Relaxed crystal structures

MnTi15S32 (R-3m), relaxed in r2SCANh:
{"group": "R-3m", "cell": {"a": 13.859, "c": 16.965}, "sites": [["Mn", "3a", 0, 0, 0], ["Ti", "9e", 0.5, 0, 0], ["Ti", "18g", 0.2502, 0, 0.5], ["Ti", "18h", 0.0833, 0.9167, 0.1666], ["S", "6c", 0, 0, 0.2473], ["S", "18h", 0.0796, 0.9204, 0.9178], ["S", "18h", 0.0854, 0.9146, 0.4176], ["S", "18h", 0.1666, 0.8334, 0.5805], ["S", "36i", 0.0035, 0.2516, 0.249]]}

Ti15GeS32 (R-3m), relaxed in r2SCANh:
{"group": "R-3m", "cell": {"a": 13.872, "c": 17.031}, "sites": [["Ti", "9d", 0.5, 0, 0.5], ["Ti", "18f", 0.2496, 0, 0], ["Ti", "18h", 0.0836, 0.9164, 0.6693], ["Ge", "3b", 0, 0, 0.5], ["S", "6c", 0, 0, 0.2509], ["S", "18h", 0.08, 0.92, 0.4154], ["S", "18h", 0.0853, 0.9147, 0.9177], ["S", "18h", 0.1665, 0.8335, 0.5871], ["S", "36i", 0.0035, 0.2522, 0.7494]]}

Ti15VS32 (R-3m), relaxed in r2SCANh:
{"group": "R-3m", "cell": {"a": 13.875, "c": 16.959}, "sites": [["Ti", "9d", 0.5, 0, 0.5], ["Ti", "18f", 0.2502, 0, 0], ["Ti", "18h", 0.0834, 0.9166, 0.6656], ["V", "3b", 0, 0, 0.5], ["S", "6c", 0, 0, 0.2537], ["S", "18h", 0.0804, 0.9196, 0.4173], ["S", "18h", 0.0854, 0.9146, 0.9176], ["S", "18h", 0.1665, 0.8335, 0.0809], ["S", "36i", 0.004, 0.2517, 0.7488]]}

HfTi15S32 (R-3m), relaxed in r2SCANh:
{"group": "R-3m", "cell": {"a": 13.89, "c": 17.148}, "sites": [["Hf", "3a", 0, 0, 0], ["Ti", "9e", 0.5, 0, 0], ["Ti", "18g", 0.2495, 0, 0.5], ["Ti", "18h", 0.0836, 0.9164, 0.1695], ["S", "6c", 0, 0, 0.2485], ["S", "18h", 0.0833, 0.9167, 0.9106], ["S", "18h", 0.0854, 0.9146, 0.418], ["S", "18h", 0.1662, 0.8338, 0.0879], ["S", "36i", 0.0046, 0.2532, 0.2498]]}

ScTi15S32 (R-3m), relaxed in r2SCANh:
{"group": "R-3m", "cell": {"a": 13.821, "c": 17.246}, "sites": [["Sc", "3a", 0, 0, 0], ["Ti", "9e", 0.5, 0, 0], ["Ti", "18g", 0.2506, 0, 0.5], ["Ti", "18h", 0.0825, 0.9175, 0.168], ["S", "6c", 0, 0, 0.2493], ["S", "18h", 0.0838, 0.9162, 0.9088], ["S", "18h", 0.0852, 0.9148, 0.4183], ["S", "18h", 0.1661, 0.8339, 0.0877], ["S", "36i", 0.0043, 0.2532, 0.2501]]}

YTi15S32 (R-3m), relaxed in r2SCANh:
{"group": "R-3m", "cell": {"a": 13.828, "c": 17.496}, "sites": [["Y", "3a", 0, 0, 0], ["Ti", "9e", 0.5, 0, 0], ["Ti", "18g", 0.2502, 0, 0.5], ["Ti", "18h", 0.0826, 0.9174, 0.1723], ["S", "6c", 0, 0, 0.2521], ["S", "18h", 0.0854, 0.9146, 0.419], ["S", "18h", 0.0857, 0.9143, 0.9012], ["S", "18h", 0.1651, 0.8349, 0.09], ["S", "36i", 0.0049, 0.255, 0.2513]]}
